Relaxed point defects in CsYZnTe3 (Cmcm)

Each is one defect in a periodic cell, named by the atoms that it adds and removes. Nearby atoms may have rearranged, and its site needn't be the most stable one. Unless it was free, the lattice is the bulk crystal's, which may come from another functional.

One Te vacancy (Cs8Te23Y8Zn8, charge +2), relaxed in r2SCAN+rVV10:
47
Lattice="6.5772 8.3645 0 4.3848 0 11.6388 10.9619 -8.3645 0" pbc="T T T"
Y 4.317 -0.04 0.004
Te 6.647 -2.062 0.644
Te 15.26 -2.037 0.64
Te 8.759 6.245 0.66
Te 10.963 -7.408 2.905
Zn 6.526 -0.759 2.937
Zn 2.175 -0.709 2.908
Zn 15.402 -0.731 2.922
Te 4.382 0.92 2.895
Te 8.709 0.942 2.873
Te 13.217 0.963 2.893
Cs 6.555 4.084 2.9
Cs 10.951 4.078 2.884
Cs 8.785 -4.268 2.982
Cs 13.195 -4.325 2.952
Zn 10.966 -0.128 3.54
Te 8.754 6.269 5.143
Te 6.54 -2.141 5.162
Te 10.99 -2.105 5.153
Te 15.381 -2.095 5.166
Y 4.361 -0.043 5.811
Y 17.568 -0.02 5.816
Y 8.676 -0.085 5.874
Y 13.252 -0.048 5.895
Te 6.574 2.012 6.429
Te 10.959 1.959 6.381
Te 13.149 -6.318 6.46
Te 15.372 2.049 6.502
Cs 15.413 -4.076 8.518
Cs 8.731 4.293 8.55
Cs 10.944 -4.11 8.745
Te 8.747 -1.012 8.743
Zn 10.916 0.631 8.658
Zn 6.571 0.68 8.708
Zn 15.366 0.68 8.743
Zn 19.805 0.687 8.698
Cs 13.141 4.228 8.688
Te 10.975 7.375 8.728
Te 13.169 -0.995 8.802
Te 17.568 -0.934 8.794
Te 13.339 -6.159 10.913
Te 10.797 2.155 10.855
Te 6.586 2.067 10.95
Te 15.347 1.926 11.069
Y 12.863 0.242 11.55
Y 4.454 -0.033 11.634
Y 17.837 0.27 11.554

One Te vacancy (Cs8Te23Y8Zn8, charge -2), relaxed in r2SCAN+rVV10:
47
Lattice="6.5772 8.3645 0 4.3848 0 11.6388 10.9619 -8.3645 0" pbc="T T T"
Y 4.353 -0.039 0.106
Y 17.531 0.001 0.503
Te 10.944 -2.102 0.636
Te 6.6 -2.094 0.683
Te 15.304 -2.085 0.695
Te 8.79 6.269 0.684
Te 13.03 0.972 2.831
Cs 8.816 -4.437 2.874
Cs 13.147 -4.374 2.9
Zn 6.582 -0.692 2.936
Zn 10.934 -0.685 2.877
Zn 1.846 -0.349 2.931
Zn 15.668 -0.229 2.898
Te 8.754 0.959 2.908
Cs 6.569 4.121 2.918
Cs 10.924 4.117 2.919
Te 4.458 0.937 2.983
Te 10.946 -2.095 5.123
Te 15.315 -2.078 5.093
Te 6.614 -2.117 5.172
Te 8.796 6.251 5.182
Y 17.542 0.001 5.32
Y 13.179 -0.026 5.704
Y 8.771 -0.024 5.844
Y 4.359 -0.097 5.898
Te 13.142 -6.332 6.418
Te 15.36 2.061 6.37
Te 6.583 2.012 6.543
Te 10.961 2.039 6.486
Te 17.538 -0.886 8.566
Zn 15.361 0.693 8.638
Cs 10.985 -4.134 8.705
Cs 15.357 -4.091 8.672
Te 13.155 -0.963 8.682
Zn 10.956 0.657 8.731
Zn 19.745 0.693 8.722
Cs 13.128 4.286 8.732
Te 8.769 -0.976 8.774
Zn 6.544 0.673 8.83
Cs 8.745 4.323 8.77
Te 10.958 7.447 8.894
Te 15.35 2.035 10.926
Te 13.19 -6.316 11.015
Te 10.956 2.033 10.982
Te 6.559 2.055 11.09
Y 17.576 -0.071 11.56
Y 13.158 -0.017 11.612

One Y vacancy (Cs8Te24Y7Zn8, charge -3), relaxed in r2SCAN+rVV10:
47
Lattice="6.5772 8.3645 0 4.3848 0 11.6388 10.9619 -8.3645 0" pbc="T T T"
Y 4.254 -0.004 0.019
Te 15.222 -2.156 0.657
Te 6.593 -2.042 0.651
Te 10.947 -2.023 0.655
Te 8.861 6.204 0.661
Te 10.949 -7.459 2.839
Cs 8.808 -4.333 2.799
Zn 2.114 -0.715 2.806
Zn 15.422 -0.733 2.803
Cs 6.554 4.149 2.808
Cs 13.096 -4.358 2.887
Zn 6.56 -0.674 2.898
Zn 10.954 -0.654 2.894
Te 4.388 0.946 2.94
Te 8.758 1 2.912
Te 13.151 0.959 2.916
Cs 10.994 4.094 2.914
Te 6.609 -2.078 5.136
Te 10.946 -2.063 5.135
Te 8.768 6.292 5.135
Te 15.333 -2.069 5.157
Y 17.553 0.035 5.723
Y 8.755 0.018 5.833
Y 13.171 -0.019 5.798
Y 4.371 -0.033 5.911
Te 13.155 -6.289 6.495
Te 6.595 2.07 6.475
Te 10.981 2.063 6.499
Te 15.315 2.078 6.5
Cs 10.93 -4.094 8.723
Te 8.773 -0.959 8.713
Te 13.165 -1 8.719
Te 17.538 -0.945 8.694
Zn 10.968 0.654 8.74
Zn 15.363 0.672 8.737
Cs 8.83 4.357 8.75
Cs 15.373 -4.151 8.827
Zn 6.505 0.738 8.828
Zn 19.81 0.715 8.823
Cs 13.115 4.333 8.837
Te 10.978 7.462 8.795
Te 13.064 -6.21 10.972
Te 10.98 2.021 10.978
Te 15.334 2.038 10.986
Te 6.702 2.157 10.978
Y 13.155 -0.002 11.636
Y 17.67 0.001 11.613

One Zn vacancy (Cs8Te24Y8Zn7, charge -2), relaxed in r2SCAN+rVV10:
47
Lattice="6.5772 8.3645 0 4.3848 0 11.6388 10.9619 -8.3645 0" pbc="T T T"
Y 17.526 0.01 0.008
Y 8.855 -0.074 0.072
Y 13.083 -0.066 0.108
Te 10.966 -2.13 0.518
Te 6.537 -2.061 0.684
Te 15.379 -2.068 0.681
Te 8.77 6.3 0.669
Te 11.005 -7.373 2.918
Cs 8.861 -4.169 2.909
Cs 13.07 -4.126 2.915
Zn 2.191 -0.663 2.909
Zn 6.564 -0.594 2.903
Zn 15.362 -0.618 2.92
Te 4.329 1.01 2.907
Te 8.697 0.981 2.899
Te 13.271 1.008 2.918
Cs 10.968 4.001 2.896
Cs 6.567 4.084 2.912
Te 6.541 -2.069 5.122
Te 15.388 -2.067 5.148
Te 8.776 6.295 5.146
Te 10.956 -2.135 5.305
Y 8.843 -0.073 5.716
Y 13.077 -0.07 5.737
Y 4.399 0.006 5.813
Y 17.538 0.007 5.844
Te 13.176 -6.296 6.476
Te 6.595 2.042 6.492
Te 15.336 2.032 6.486
Te 10.949 2.074 6.463
Cs 10.974 -4.074 8.714
Cs 15.33 -4.068 8.748
Te 8.752 -0.961 8.726
Te 17.565 -0.967 8.735
Te 13.16 -0.924 8.726
Zn 6.589 0.681 8.737
Zn 10.963 0.671 8.7
Zn 15.362 0.679 8.745
Zn 19.733 0.672 8.719
Cs 13.176 4.242 8.71
Cs 8.769 4.255 8.746
Te 10.974 7.383 8.733
Te 13.138 -6.338 10.965
Te 10.99 2.038 10.961
Te 6.576 2.067 10.988
Te 15.373 2.071 10.988
Y 8.785 0.005 11.625

One interstitial Te atom (Cs8Te25Y8Zn8, charge -2), relaxed in r2SCAN+rVV10:
49
Lattice="6.5772 8.3645 0 4.3848 0 11.6388 10.9619 -8.3645 0" pbc="T T T"
Y 10.904 -8.082 0.045
Y 4.562 -0.391 0.147
Te 11.101 -2.016 0.572
Te 15.288 -1.873 0.628
Te 8.415 6.406 0.604
Te 5.09 -2.704 2.029
Cs 8.534 -3.988 2.691
Cs 13.178 -4.245 2.813
Zn 10.979 -0.69 2.833
Zn 15.25 -0.432 2.846
Cs 6.503 4.107 2.807
Te 10.743 -7.094 2.866
Zn 2.955 -1.408 2.925
Te 8.551 0.563 2.877
Te 12.974 1.14 2.857
Te 4.344 0.991 2.981
Zn 6.332 -0.852 3.317
Cs 10.219 3.445 4.098
Te 15.361 -1.937 5.023
Te 10.991 -2.086 5.061
Te 8.604 6.444 5.307
Te 6.49 -2.132 5.616
Y 13.148 0.04 5.743
Y 17.467 0.249 5.669
Y 8.731 -0.149 5.924
Y 4.345 0.06 5.879
Te 15.232 2.258 6.295
Te 13.212 -6.18 6.409
Te 6.646 2.092 6.442
Te 10.927 1.746 6.958
Cs 10.936 -4.042 8.287
Te 13.527 -0.922 8.548
Zn 15.439 0.904 8.547
Te 17.582 -0.796 8.603
Zn 13.161 -7.54 8.689
Zn 6.622 0.735 8.736
Cs 15.483 -4.087 8.781
Te 8.621 -1.074 8.809
Te 10.925 7.551 8.792
Cs 8.798 4.337 8.85
Cs 12.993 4.254 8.932
Zn 11.045 0.179 9.146
Te 15.406 2.228 10.842
Te 13.083 -6.086 10.883
Te 6.756 2.027 11.02
Te 10.937 1.96 11.118
Te 11.45 -2.097 11.168
Y 13.303 0.061 11.492
Y 17.533 0.164 11.541

One interstitial Cs atom (Cs9Te24Y8Zn8, charge +1), relaxed in r2SCAN+rVV10:
49
Lattice="6.5772 8.3645 0 4.3848 0 11.6388 10.9619 -8.3645 0" pbc="T T T"
Y 4.359 0.153 0.004
Te 8.579 6.629 0.541
Te 10.979 -2.157 0.628
Te 15.402 -2.01 0.6
Te 6.519 -1.999 0.729
Cs 10.474 3.927 1.143
Zn 10.972 -0.727 2.847
Zn 15.358 -0.623 2.845
Te 13.099 0.97 2.817
Te 10.922 -7.275 2.859
Cs 8.721 -4.24 2.856
Cs 13.179 -4.237 2.859
Zn 6.586 -0.557 2.939
Zn 2.194 -0.508 2.852
Te 8.863 1.007 2.893
Te 4.417 1.093 2.903
Cs 6.626 4.168 2.87
Cs 11.319 3.929 4.377
Te 10.923 -2.1 5.092
Te 15.397 -2.076 5.06
Te 8.826 6.423 5.054
Te 6.698 -1.831 5.252
Y 17.552 0.04 5.72
Y 13.155 -0.147 5.75
Y 4.416 0.171 5.815
Y 8.873 0.091 5.872
Te 15.26 1.994 6.313
Te 13.124 -6.223 6.406
Te 6.683 2.174 6.465
Te 11.084 1.84 6.903
Zn 15.332 0.305 8.335
Cs 10.836 -4.131 8.495
Te 17.636 -1.083 8.576
Zn 19.682 0.749 8.646
Cs 15.374 -4.125 8.666
Te 13.131 -1.23 8.689
Te 4.382 -0.841 8.689
Zn 6.595 0.789 8.718
Cs 13.153 4.315 8.726
Te 8.717 -0.974 8.796
Cs 8.885 4.292 8.814
Zn 11.015 0.41 9.033
Te 15.362 1.715 10.469
Te 12.973 -6.185 10.875
Te 6.587 2.219 10.944
Te 11.092 2.058 11.085
Y 15.221 -8.093 11.549
Y 17.548 -0.103 11.533
Y 13.2 -0.129 11.606

One interstitial Y atom (Cs8Te24Y9Zn8, charge +3), loosely relaxed in r2SCAN+rVV10:
49
Lattice="6.5772 8.3645 0 4.3848 0 11.6388 10.9619 -8.3645 0" pbc="T T T"
Y 4.327 -0.105 0.027
Y 13.277 -0.111 0.018
Te 6.51 -2.165 0.707
Te 11.029 -2.111 0.684
Te 15.387 -2.146 0.731
Y 8.776 3.218 0.664
Te 8.718 6.192 0.759
Te 13.182 1.027 2.835
Te 8.765 1.082 2.781
Te 10.994 -7.455 2.898
Cs 8.862 -4.275 2.93
Zn 15.351 -0.693 2.949
Zn 6.494 -0.644 2.869
Zn 11.064 -0.64 2.874
Te 4.328 0.933 2.887
Cs 13.122 -4.283 3.017
Zn 2.171 -0.714 3.078
Cs 11.191 4.177 3.34
Cs 6.333 4.134 3.395
Te 6.677 -1.911 5.135
Te 10.923 -1.931 5.129
Te 15.277 -1.975 5.247
Te 8.794 6.284 5.283
Y 13.135 0.101 5.734
Y 17.558 0.027 5.827
Y 4.39 0.045 5.873
Y 8.784 0.13 5.86
Te 15.372 2.119 6.406
Te 13.17 -6.276 6.485
Te 10.948 2.153 6.508
Te 6.575 2.104 6.557
Cs 13.202 4.408 8.358
Zn 15.333 0.624 8.533
Te 13.169 -0.994 8.642
Zn 11.025 0.602 8.598
Cs 10.985 -4.083 8.656
Te 8.816 -0.937 8.727
Te 17.522 -0.93 8.733
Zn 19.747 0.702 8.72
Cs 15.361 -4.108 8.791
Zn 6.576 0.686 8.768
Cs 8.715 4.311 8.813
Te 10.974 7.386 8.753
Te 10.942 1.991 10.917
Te 15.353 2.001 10.877
Te 13.126 -6.301 10.987
Te 6.602 1.979 11.054
Y 13.148 -0.351 11.575
Y 21.836 0.02 11.621

One interstitial Zn atom (Cs8Te24Y8Zn9, charge +2), relaxed in r2SCAN+rVV10:
49
Lattice="6.5772 8.3645 0 4.3848 0 11.6388 10.9619 -8.3645 0" pbc="T T T"
Y 4.366 -0.227 0.023
Y 13.213 -0.044 0.036
Zn 8.751 3.119 0.451
Te 15.287 -2.164 0.723
Te 6.627 -2.147 0.684
Te 10.981 -2.042 0.686
Te 8.743 5.9 0.695
Zn 6.589 -0.601 2.846
Te 8.767 1.181 2.761
Te 11.025 -7.566 2.867
Cs 8.898 -4.288 2.935
Zn 11.003 -0.539 2.862
Te 4.289 0.837 2.859
Te 13.206 1.048 2.866
Cs 13.092 -4.308 3.012
Zn 15.329 -0.72 2.951
Zn 8.744 7.44 2.984
Cs 6.347 4.077 3.239
Cs 11.147 4.166 3.206
Te 6.705 -1.91 5.117
Te 10.929 -1.884 5.106
Te 15.271 -1.999 5.245
Te 8.764 6.235 5.284
Y 4.386 -0.002 5.831
Y 17.548 0.002 5.826
Y 13.146 0.12 5.767
Y 8.793 0.185 5.816
Te 15.391 2.138 6.41
Te 13.175 -6.303 6.475
Te 10.978 2.206 6.509
Te 6.536 2.101 6.552
Cs 13.245 4.409 8.475
Zn 15.301 0.755 8.627
Cs 11.034 -4.064 8.679
Te 8.869 -0.891 8.692
Te 13.166 -0.904 8.679
Zn 6.561 0.637 8.742
Zn 19.732 0.68 8.714
Zn 11.047 0.759 8.687
Te 10.944 7.341 8.705
Cs 15.361 -4.096 8.831
Te 17.474 -0.889 8.754
Cs 8.662 4.297 8.831
Te 13.19 -6.36 10.995
Te 10.93 2.103 11.018
Te 15.339 2.161 10.955
Te 6.599 1.849 11.062
Y 13.162 -0.141 11.601
Y 10.889 8.222 11.61

Te in place of one Zn atom (Cs8Te25Y8Zn7, charge +2), relaxed in r2SCAN+rVV10:
48
Lattice="6.5772 8.3645 0 4.3848 0 11.6388 10.9619 -8.3645 0" pbc="T T T"
Te 6.524 -2.137 0.617
Te 15.369 -2.093 0.61
Te 10.992 -1.955 0.715
Te 8.77 6.244 0.663
Te 11.017 -7.403 2.925
Cs 13.217 -4.31 2.891
Cs 8.827 -4.146 2.907
Zn 6.297 -0.907 2.917
Zn 15.606 -0.86 2.908
Zn 2.181 -0.714 2.908
Te 10.97 -0.212 2.907
Te 4.331 0.925 2.891
Te 8.245 0.958 2.882
Te 13.675 1.02 2.942
Cs 10.914 3.975 2.914
Cs 6.514 4.172 2.896
Te 11.011 -1.975 5.081
Te 8.758 6.242 5.147
Te 6.522 -2.159 5.195
Te 15.369 -2.096 5.211
Y 4.326 -0.039 5.825
Y 17.597 -0.028 5.835
Y 8.586 0.028 5.861
Y 13.35 0.102 5.9
Te 10.954 2 6.343
Te 13.143 -6.289 6.493
Te 6.505 2.078 6.463
Te 15.448 2.109 6.611
Cs 15.377 -4.104 8.626
Zn 10.919 0.658 8.632
Cs 8.762 4.263 8.612
Te 8.757 -1.013 8.677
Te 13.163 -0.989 8.725
Zn 6.553 0.669 8.7
Zn 19.781 0.707 8.739
Cs 13.122 4.239 8.746
Te 10.958 7.379 8.73
Te 17.575 -0.967 8.788
Zn 15.397 0.674 8.839
Cs 10.962 -4.131 8.909
Te 6.589 2.065 10.932
Te 10.871 2.072 10.865
Te 13.281 -6.24 10.982
Te 15.329 2.005 11.134
Y 4.454 -0.03 11.635
Y 8.708 -0.035 11.613
Y 12.954 0.052 11.564
Y 17.742 0.107 11.591

Cs in place of one Y atom (Cs9Te24Y7Zn8, charge -2), relaxed in r2SCAN+rVV10:
48
Lattice="6.5772 8.3645 0 4.3848 0 11.6388 10.9619 -8.3645 0" pbc="T T T"
Y 13.157 0.001 0.06
Te 6.624 -2.059 0.638
Te 10.903 -2.06 0.678
Te 15.016 -2.267 0.841
Te 9.104 6.11 0.803
Cs 8.776 -4.331 2.819
Zn 6.582 -0.626 2.842
Te 4.385 1.026 2.806
Cs 6.58 4.181 2.85
Zn 2.162 -0.702 2.89
Zn 10.948 -0.652 2.889
Te 8.78 1.032 2.879
Zn 15.359 -0.787 2.96
Te 13.168 0.942 2.975
Cs 13.013 -4.386 3.051
Cs 11.08 4.046 3.064
Te 17.487 0.909 3.175
Te 6.62 -2.007 5.083
Te 10.91 -2.047 5.129
Te 8.806 6.302 5.165
Te 15.321 -2.145 5.263
Y 4.388 0.078 5.677
Y 13.166 -0.063 5.85
Y 8.761 0.072 5.785
Y 17.54 -0.072 5.95
Te 6.603 2.149 6.373
Te 13.123 -6.299 6.47
Te 11.014 2.056 6.511
Te 15.312 2.015 6.55
Te 4.437 -0.91 8.447
Cs 10.853 -4.046 8.582
Cs 8.905 4.383 8.594
Te 8.758 -0.944 8.657
Zn 10.977 0.652 8.747
Zn 19.764 0.704 8.747
Zn 6.562 0.782 8.672
Cs 15.347 -4.177 8.79
Te 13.148 -1.028 8.752
Te 17.54 -1.023 8.821
Zn 15.345 0.631 8.791
Cs 13.153 4.332 8.815
Te 12.836 -6.119 10.844
Te 6.899 2.259 10.794
Te 11.02 2.062 10.956
Te 15.308 2.063 10.995
Y 8.768 -0.002 11.571
Y 13.156 0.003 11.635
Cs 10.961 8.347 11.633

Y in place of one Cs atom (Cs7Te24Y9Zn8, charge +2), relaxed in r2SCAN+rVV10:
48
Lattice="6.5772 8.3645 0 4.3848 0 11.6388 10.9619 -8.3645 0" pbc="T T T"
Y 13.15 -0.094 0.009
Y 17.449 -0.033 -0.001
Te 15.359 -2.155 0.67
Te 6.539 -2.084 0.743
Te 10.931 -2.149 0.661
Te 8.83 6.235 0.738
Te 10.822 -7.399 2.916
Cs 13.144 -4.357 2.909
Cs 8.703 -4.328 2.896
Y 4.413 -2.319 2.902
Zn 11.007 -0.768 2.905
Zn 15.222 -0.769 2.916
Zn 6.942 -0.524 2.895
Te 4.381 0.782 2.905
Te 13.11 0.931 2.905
Te 8.967 1.084 2.89
Cs 6.568 3.985 2.911
Zn 8.453 7.753 2.912
Te 6.547 -2.078 5.058
Te 8.842 6.233 5.076
Te 15.356 -2.158 5.152
Te 10.93 -2.139 5.155
Y 13.151 -0.087 5.805
Y 8.878 0.026 5.794
Y 17.458 -0.051 5.853
Y 4.396 0.089 5.966
Te 13.117 -6.368 6.469
Te 6.622 2.036 6.49
Te 11.008 2.039 6.488
Te 15.328 1.993 6.475
Cs 10.97 -4.147 8.687
Cs 15.317 -4.138 8.717
Te 17.544 -1.067 8.712
Te 8.771 -1.03 8.689
Te 13.15 -1.037 8.743
Zn 6.576 0.619 8.726
Zn 11 0.635 8.708
Zn 15.355 0.613 8.727
Zn 19.697 0.598 8.726
Cs 13.193 4.187 8.72
Te 10.971 7.309 8.741
Cs 8.779 4.202 8.782
Te 13.133 -6.365 10.953
Te 6.522 2.01 10.977
Te 11.003 2.024 10.979
Te 15.411 2.023 10.953
Y 8.769 0.087 11.477
Y 13.267 0.007 11.602

Y in place of one Zn atom (Cs8Te24Y9Zn7, charge +1), loosely relaxed in r2SCAN+rVV10:
48
Lattice="6.5772 8.3645 0 4.3848 0 11.6388 10.9619 -8.3645 0" pbc="T T T"
Y 4.344 -0.015 0.01
Te 10.967 -2.068 0.546
Te 6.534 -2.104 0.645
Te 15.369 -2.084 0.632
Te 8.766 6.269 0.659
Te 11.01 -7.387 2.904
Cs 13.181 -4.285 2.904
Cs 8.844 -4.202 2.914
Zn 6.416 -0.773 2.912
Zn 15.511 -0.758 2.9
Zn 2.18 -0.7 2.907
Y 10.971 -0.427 2.922
Te 4.335 0.952 2.914
Te 8.462 1.033 2.905
Te 13.466 1.055 2.912
Cs 10.935 4.069 2.903
Cs 6.512 4.151 2.898
Te 6.537 -2.112 5.168
Te 15.387 -2.078 5.176
Te 8.763 6.27 5.152
Te 10.985 -2.086 5.281
Y 4.348 -0.022 5.83
Y 17.586 0.003 5.805
Y 8.646 -0.014 5.91
Y 13.287 0.027 5.896
Te 10.956 2.001 6.38
Te 13.162 -6.284 6.484
Te 6.534 2.064 6.482
Te 15.402 2.085 6.545
Cs 15.364 -4.089 8.718
Te 8.749 -1.01 8.743
Te 13.16 -0.985 8.727
Te 17.572 -0.97 8.716
Zn 6.569 0.677 8.731
Zn 10.929 0.654 8.662
Zn 19.765 0.7 8.723
Cs 13.14 4.239 8.724
Cs 8.774 4.26 8.659
Te 10.965 7.38 8.73
Cs 10.974 -4.104 8.799
Zn 15.38 0.68 8.784
Te 10.907 2.064 10.901
Te 13.215 -6.279 10.975
Te 6.583 2.065 10.965
Te 15.339 2.022 11.066
Y 17.66 0.026 11.546
Y 4.421 -0.016 11.63
Y 13.025 0.015 11.563

Zn in place of one Cs atom (Cs7Te24Y8Zn9, charge +1), loosely relaxed in r2SCAN+rVV10:
48
Lattice="6.5772 8.3645 0 4.3848 0 11.6388 10.9619 -8.3645 0" pbc="T T T"
Y 8.781 -0.07 0.018
Te 8.718 6.317 0.546
Te 15.345 -2.169 0.634
Te 10.847 -2.212 0.671
Te 6.228 -2.167 1.009
Zn 2.052 -0.616 2.729
Cs 6.728 4.047 2.791
Te 10.877 -7.42 2.886
Cs 13.114 -4.319 2.912
Zn 10.975 -0.833 2.913
Zn 15.284 -0.799 2.891
Te 13.116 0.824 2.899
Te 4.398 1.003 2.907
Te 8.989 1.064 2.898
Cs 8.57 -4.381 2.966
Zn 6.881 -0.44 2.969
Zn 4.653 -1.903 3.224
Te 9.084 6.191 4.852
Te 15.435 -2.208 5.125
Te 10.905 -2.175 5.18
Te 6.594 -1.997 5.17
Y 13.17 -0.17 5.807
Y 17.539 -0.09 5.777
Y 8.879 0.056 5.822
Y 4.43 0.154 5.892
Te 13.091 -6.349 6.469
Te 15.351 1.905 6.474
Te 11.08 2.012 6.489
Te 6.653 2.115 6.481
Cs 10.867 -4.185 8.718
Cs 15.295 -4.165 8.717
Te 17.562 -1.116 8.667
Te 8.758 -0.987 8.711
Zn 15.339 0.526 8.724
Zn 10.996 0.621 8.712
Zn 19.681 0.605 8.715
Zn 6.583 0.683 8.716
Te 10.966 7.378 8.685
Te 13.113 -1.101 8.77
Cs 8.857 4.202 8.763
Cs 13.188 4.194 8.765
Te 13.051 -6.379 10.952
Te 15.331 1.911 10.955
Te 10.986 1.971 10.986
Te 6.5 2.084 10.96
Y 17.503 -0.16 11.626
Y 21.843 -0.019 11.601
Y 8.67 0.062 11.578

Zn in place of one Y atom (Cs8Te24Y7Zn9, charge -1), relaxed in r2SCAN+rVV10:
48
Lattice="6.5772 8.3645 0 4.3848 0 11.6388 10.9619 -8.3645 0" pbc="T T T"
Y 4.312 0.017 0.012
Te 15.464 -1.979 0.642
Te 8.596 6.42 0.628
Te 6.55 -2.053 0.655
Te 10.975 -2.046 0.651
Cs 13.196 -4.271 2.823
Cs 10.897 4.141 2.846
Te 10.957 -7.376 2.87
Cs 8.781 -4.285 2.873
Zn 2.132 -0.671 2.92
Zn 6.563 -0.679 2.915
Zn 10.965 -0.663 2.902
Zn 15.376 -0.652 2.901
Te 4.377 0.946 2.936
Te 8.764 0.971 2.908
Te 13.14 0.992 2.9
Cs 6.564 4.111 2.914
Te 6.583 -2.086 5.143
Te 10.972 -2.066 5.137
Te 15.333 -2.052 5.154
Te 8.761 6.287 5.165
Y 17.546 0.035 5.747
Y 8.77 -0.015 5.832
Y 13.157 0.017 5.802
Y 4.381 -0.032 5.884
Te 13.166 -6.285 6.467
Te 6.596 2.053 6.48
Te 10.955 2.068 6.497
Te 15.343 2.088 6.494
Cs 15.366 -4.111 8.724
Te 8.788 -0.992 8.734
Te 13.161 -0.969 8.724
Te 17.549 -0.945 8.698
Zn 6.554 0.661 8.739
Zn 10.959 0.664 8.733
Zn 15.362 0.679 8.721
Zn 19.789 0.677 8.713
Cs 11.029 -4.139 8.79
Cs 8.729 4.265 8.814
Cs 13.146 4.285 8.76
Te 10.969 7.384 8.764
Te 13.336 -6.428 11.011
Te 6.466 1.987 10.993
Te 10.956 2.049 10.982
Te 15.372 2.054 10.981
Y 13.154 -0.001 11.637
Y 17.61 -0.008 11.618
Zn 10.954 8.338 11.631
